Relaxed structures from a DFT study of a Si dangling bond (backed by three O) near the interface of SiO2 on Si(001) (model 3)

They can include metastable forms and reference structures, such as a clean host or a free molecule. Learned potentials proposed many of the starting structures, and made any amorphous part.

A reaction's end (H8NO69Si133, net moment 1 μB), relaxed in HSE06:
211
Lattice="10.8886 0 0 0 10.8886 0 0.5359 0.1607 30.0152" pbc="T T T"
O 2.817 8.197 0.156
O 8.318 2.711 0.273
Si 4.411 4.111 0.668
Si 1.675 7.104 0.652
Si 3.933 9.308 0.676
Si 1.313 1.306 0.773
Si 7.253 1.578 0.829
Si 7.469 7.383 0.832
Si 9.154 9.096 0.802
Si 9.419 3.775 0.897
Si 2.832 5.413 1.876
Si 2.833 0.024 2.009
Si 8.328 5.52 2.022
Si 0.098 8.202 2.006
Si 5.582 8.214 1.977
Si 5.675 2.775 2.093
Si 8.302 10.843 2.125
Si 0.038 2.611 2.211
Si 1.497 4.081 3.341
Si 4.226 6.767 3.291
Si 4.226 1.387 3.358
Si 6.979 4.171 3.437
Si 9.723 6.791 3.415
Si 1.459 9.561 3.381
Si 6.844 9.569 3.438
Si 9.624 1.262 3.553
Si 2.857 8.15 4.646
Si 2.857 2.739 4.702
Si 0.173 5.425 4.747
Si 5.554 5.475 4.742
Si 8.283 8.17 4.691
Si 5.533 0.045 4.778
Si 8.287 2.741 4.767
Si 0.144 10.843 4.831
Si 1.504 1.377 6.096
Si 6.916 1.397 6.117
Si 4.206 4.095 6.084
Si 9.682 4.072 6.101
Si 1.527 6.811 6.071
Si 6.935 6.831 6.087
Si 4.175 9.517 6.067
Si 9.626 9.491 6.116
Si 5.56 2.75 7.447
Si 8.3 5.441 7.414
Si 2.863 5.456 7.443
Si 11.018 8.14 7.422
Si 5.559 8.189 7.428
Si 2.839 10.883 7.431
Si 8.284 10.899 7.44
Si 0.137 2.715 7.457
Si 4.198 1.373 8.77
Si 9.648 1.36 8.815
Si 1.503 4.081 8.794
Si 6.945 4.095 8.794
Si 4.219 6.822 8.809
Si 9.666 6.783 8.778
Si 1.469 9.521 8.781
Si 6.909 9.552 8.795
Si 2.868 2.725 10.144
Si 11.022 5.424 10.135
Si 5.594 5.454 10.148
Si 2.835 8.185 10.15
Si 8.285 8.152 10.092
Si 5.543 10.932 10.135
Si 8.284 2.731 10.168
Si 11.012 10.873 10.151
Si 1.512 1.351 11.487
Si 6.874 1.398 11.524
Si 4.242 4.087 11.505
Si 9.67 4.087 11.517
Si 1.495 6.774 11.493
Si 6.958 6.815 11.503
Si 9.619 9.493 11.464
Si 4.182 9.589 11.494
Si 11.053 2.707 12.822
Si 10.953 8.092 12.801
Si 5.571 8.22 12.778
Si 8.214 10.839 12.78
Si 2.906 5.45 12.855
Si 8.314 5.453 12.884
Si 2.843 10.924 12.916
Si 5.554 2.773 12.954
Si 9.601 1.312 14.035
Si 1.424 9.441 14.101
Si 1.557 4.053 14.183
Si 4.273 6.892 14.169
Si 6.875 9.522 14.219
Si 4.192 1.408 14.348
Si 6.959 4.16 14.304
Si 9.651 6.792 14.292
Si 10.868 10.745 15.361
Si 8.367 2.673 15.482
Si 11.098 5.392 15.535
Si 2.809 8.174 15.487
Si 5.751 5.753 15.616
Si 8.235 8.18 15.607
Si 5.575 10.9 15.64
Si 3.03 2.973 15.717
O 1.03 0.838 16.148
Si 10.095 3.655 16.721
Si 4.202 4.625 16.827
Si 1.782 6.555 16.844
Si 7.261 1.15 16.88
Si 4 9.627 16.859
Si 9.374 9.744 16.856
Si 0.802 2.028 17.214
O 2.318 2.612 17.208
Si 6.889 7.123 17.228
O 3.002 5.605 17.392
O 8.335 10.905 17.401
H 3.099 10.555 17.596
O 5 4.006 18.112
H 9.689 4.046 18.084
O 6.743 1.997 18.184
O 1.052 7.19 18.159
O 9.974 8.986 18.192
Si 5.362 8.528 18.362
O 11.186 1.325 18.585
Si 6.295 3.4 18.841
O 7.537 4.449 18.895
O 9.538 6.433 18.934
Si 10.598 7.666 18.897
Si 7.962 6.016 19.095
O 5.97 9.8 19.242
O 4.757 7.517 19.529
Si 10.891 1.247 20.152
O 5.829 3.11 20.353
O 11.031 8.109 20.401
O 9.303 1.168 20.52
O 7.703 6.308 20.698
Si 5.631 10.385 20.71
O 0.67 10.759 20.711
O 4.651 0.777 20.764
O 0.634 2.56 20.822
O 3.244 2.943 21.008
Si 4.558 7.663 21.125
Si 4.715 2.332 21.204
Si 10.905 9.416 21.328
O 7.012 10.865 21.38
O 1.573 4.919 21.499
O 3.039 7.232 21.49
O 4.881 9.202 21.543
Si 8.572 0.217 21.615
Si 1.797 3.303 21.631
O 9.329 9.677 21.605
O 5.532 6.713 21.995
Si 7.021 6.115 22.15
Si 2.333 6.063 22.344
O 6.963 4.564 22.637
O 5.207 2.514 22.745
O 0.758 9.162 22.744
O 8.742 0.887 23.071
O 1.667 2.764 23.156
O 3.479 5.266 23.157
O 7.771 6.943 23.336
O 1.344 6.71 23.449
Si 6.198 3.489 23.578
H 1.994 3.317 23.871
Si 0.651 8.079 23.92
O 10.033 7.789 24.33
O 7.213 2.549 24.411
Si 8.101 1.203 24.503
O 5.324 4.313 24.672
Si 3.937 5.12 24.682
Si 8.587 7.211 24.702
H 2.505 0.309 24.979
O 7.179 10.822 24.98
O 1.409 8.71 25.208
O 4.101 6.583 25.343
O 2.736 4.262 25.368
H 3.923 10.487 25.442
O 9.344 1.456 25.504
O 8.751 5.824 25.525
O 7.905 8.346 25.652
O 5.405 8.896 25.79
N 3.005 10.796 25.774
Si 6.901 9.568 25.974
O 0.8 2.656 26.192
H 3.161 0.674 26.441
Si 4.579 7.645 26.459
Si 2.088 9.348 26.492
Si 10.167 2.236 26.65
Si 2.052 3.57 26.661
O 9.388 3.619 26.966
Si 9.008 5.199 27.002
O 3.243 8.388 27.053
O 3.181 2.579 27.284
O 5.341 4.139 27.425
O 1.093 10.011 27.523
O 6.951 10.172 27.473
O 5.428 6.824 27.553
O 5.367 1.405 27.745
O 1.654 4.725 27.685
O 10.244 6.018 27.676
O 7.637 5.372 27.826
O 10.333 1.173 27.86
Si 4.617 2.814 28.034
Si 6.061 5.43 28.135
Si 6.166 0.218 28.555
Si 0.589 5.518 28.623
Si 11.016 10.793 28.618
O 9.962 9.739 29.22
O 1.403 6.723 29.312
O 5.097 10.178 29.326
H 7.719 7.291 29.413
O 7.204 0.957 29.517
O 4.429 3.125 29.595
O 10.866 4.469 29.657
O 5.788 5.337 29.72
O 1.029 0.395 29.833
H 2.402 2.43 29.832

A reaction's end (H8NO69Si133, net moment 1 μB), relaxed in HSE06:
211
Lattice="10.8886 0 0 0 10.8886 0 0.5359 0.1607 30.0152" pbc="T T T"
O 2.821 8.187 0.181
O 8.318 2.708 0.274
Si 4.402 4.125 0.643
Si 1.663 7.101 0.629
Si 3.938 9.309 0.65
Si 1.289 1.271 0.727
Si 7.247 1.564 0.786
Si 7.463 7.379 0.802
Si 9.15 9.104 0.766
Si 9.435 3.774 0.854
Si 2.828 5.419 1.871
Si 2.827 0.023 1.989
Si 8.329 5.517 1.995
Si 0.095 8.207 1.989
Si 5.583 8.208 1.965
Si 5.67 2.772 2.061
Si 8.3 10.847 2.11
Si 0.052 2.612 2.184
Si 4.226 1.385 3.338
Si 1.494 4.084 3.331
Si 4.227 6.765 3.283
Si 6.98 4.161 3.41
Si 9.72 6.79 3.394
Si 1.457 9.563 3.367
Si 6.845 9.567 3.424
Si 9.634 1.267 3.528
Si 2.858 2.737 4.701
Si 0.169 5.43 4.746
Si 5.561 5.467 4.735
Si 2.855 8.152 4.651
Si 8.282 8.167 4.7
Si 5.533 0.043 4.773
Si 8.293 2.737 4.765
Si 0.145 10.847 4.827
Si 1.504 1.376 6.098
Si 6.917 1.393 6.116
Si 4.21 4.093 6.083
Si 9.683 4.074 6.102
Si 1.524 6.812 6.075
Si 6.932 6.823 6.089
Si 4.177 9.519 6.069
Si 9.631 9.495 6.118
Si 8.3 5.441 7.429
Si 11.02 8.143 7.438
Si 5.56 8.185 7.439
Si 2.84 10.884 7.443
Si 0.139 2.715 7.467
Si 5.564 2.748 7.457
Si 2.864 5.456 7.452
Si 8.286 10.898 7.454
Si 4.2 1.372 8.782
Si 9.651 1.359 8.828
Si 1.505 4.08 8.806
Si 6.945 4.094 8.809
Si 4.22 6.82 8.822
Si 9.668 6.783 8.792
Si 1.472 9.523 8.798
Si 6.91 9.549 8.807
Si 8.286 8.151 10.112
Si 2.871 2.725 10.163
Si 8.287 2.73 10.186
Si 11.025 5.424 10.152
Si 5.596 5.454 10.168
Si 2.837 8.183 10.169
Si 5.545 10.93 10.15
Si 11.015 10.874 10.171
Si 1.515 1.351 11.507
Si 6.875 1.396 11.539
Si 4.244 4.087 11.526
Si 9.673 4.088 11.535
Si 1.498 6.771 11.511
Si 6.96 6.814 11.523
Si 9.622 9.492 11.483
Si 4.186 9.587 11.513
Si 11.055 2.707 12.844
Si 10.956 8.087 12.82
Si 5.574 8.22 12.8
Si 8.212 10.837 12.796
Si 2.907 5.449 12.878
Si 8.318 5.452 12.905
Si 2.847 10.923 12.935
Si 5.559 2.772 12.974
Si 9.597 1.311 14.049
Si 1.428 9.435 14.115
Si 1.558 4.052 14.207
Si 4.278 6.89 14.189
Si 6.881 9.52 14.239
Si 6.964 4.16 14.326
Si 9.655 6.79 14.315
Si 4.197 1.408 14.366
Si 10.875 10.748 15.369
Si 8.375 2.674 15.504
Si 2.814 8.173 15.505
Si 11.1 5.388 15.562
Si 5.76 5.757 15.634
Si 8.246 8.184 15.627
Si 3.034 2.969 15.74
Si 5.579 10.901 15.657
O 1.048 0.867 16.103
Si 10.106 3.646 16.751
Si 4.208 4.626 16.841
Si 7.263 1.153 16.9
Si 1.784 6.558 16.867
Si 4.006 9.627 16.872
Si 9.388 9.751 16.878
Si 0.811 2.006 17.228
O 2.325 2.601 17.226
Si 6.904 7.121 17.245
O 3.006 5.606 17.399
O 8.341 10.908 17.404
H 3.098 10.558 17.595
O 5.013 4.007 18.112
H 9.693 4.041 18.109
O 6.748 2.003 18.194
O 1.056 7.2 18.172
O 9.983 8.986 18.201
Si 5.375 8.53 18.37
O 11.185 1.236 18.553
Si 6.303 3.406 18.861
O 7.548 4.453 18.892
O 9.547 6.441 18.943
Si 10.608 7.676 18.929
Si 7.977 6.015 19.126
O 5.997 9.803 19.222
O 4.766 7.517 19.518
Si 10.914 1.233 20.14
O 5.827 3.126 20.362
O 11.042 8.128 20.418
O 9.329 1.171 20.513
O 4.682 0.782 20.715
O 0.663 2.593 20.693
O 7.718 6.296 20.719
Si 5.662 10.391 20.697
O 0.695 10.765 20.737
O 3.25 2.927 21.023
Si 4.567 7.666 21.124
Si 4.72 2.324 21.211
O 1.612 4.954 21.389
Si 10.932 9.424 21.376
O 7.043 10.872 21.353
O 3.047 7.256 21.478
O 4.918 9.203 21.52
Si 8.597 0.232 21.623
Si 1.783 3.337 21.574
O 9.353 9.693 21.626
O 5.53 6.694 21.97
Si 7.014 6.099 22.171
Si 2.337 6.067 22.31
O 6.958 4.544 22.636
O 5.227 2.482 22.741
H 2.871 0.219 22.797
O 0.778 9.146 22.777
O 8.743 0.924 23.065
O 1.513 2.841 23.081
O 3.477 5.25 23.115
O 1.334 6.681 23.405
O 7.726 6.933 23.363
Si 6.195 3.47 23.588
H 1.941 3.266 23.828
Si 0.664 8.044 23.951
O 10.022 7.726 24.26
O 7.209 2.543 24.431
Si 8.094 1.193 24.509
O 5.306 4.296 24.658
Si 3.919 5.109 24.65
Si 8.587 7.202 24.707
H 3.277 10.777 24.852
O 7.187 10.798 24.946
O 2.723 4.236 25.321
O 4.089 6.554 25.325
O 1.371 8.57 25.28
O 9.322 1.442 25.526
O 8.731 5.807 25.533
O 7.957 8.358 25.663
O 5.448 8.81 25.74
N 2.79 10.807 25.732
Si 6.885 9.544 25.937
O 0.753 2.718 26.187
H 3.062 0.71 26.289
Si 4.539 7.648 26.433
Si 2.129 9.427 26.423
Si 2.034 3.586 26.627
Si 10.159 2.227 26.653
O 9.346 3.594 27.006
Si 8.977 5.178 27.004
O 3.229 8.368 27.04
O 3.142 2.628 27.318
O 5.326 4.142 27.435
O 6.92 10.174 27.437
O 5.391 6.822 27.549
O 1.655 4.777 27.636
O 1.11 9.905 27.593
O 10.201 6.007 27.699
O 5.363 1.439 27.775
O 7.615 5.377 27.844
O 10.37 1.158 27.86
Si 4.582 2.828 28.03
Si 6.033 5.446 28.115
Si 6.153 0.221 28.512
Si 0.584 5.521 28.584
Si 11.034 10.742 28.578
O 9.921 9.737 29.205
O 1.373 6.717 29.327
O 5.108 10.184 29.333
H 7.716 7.295 29.387
O 7.214 0.924 29.498
O 4.394 3.14 29.605
O 10.903 4.449 29.638
O 5.774 5.355 29.719
H 2.378 2.365 29.76
O 0.958 0.339 29.885
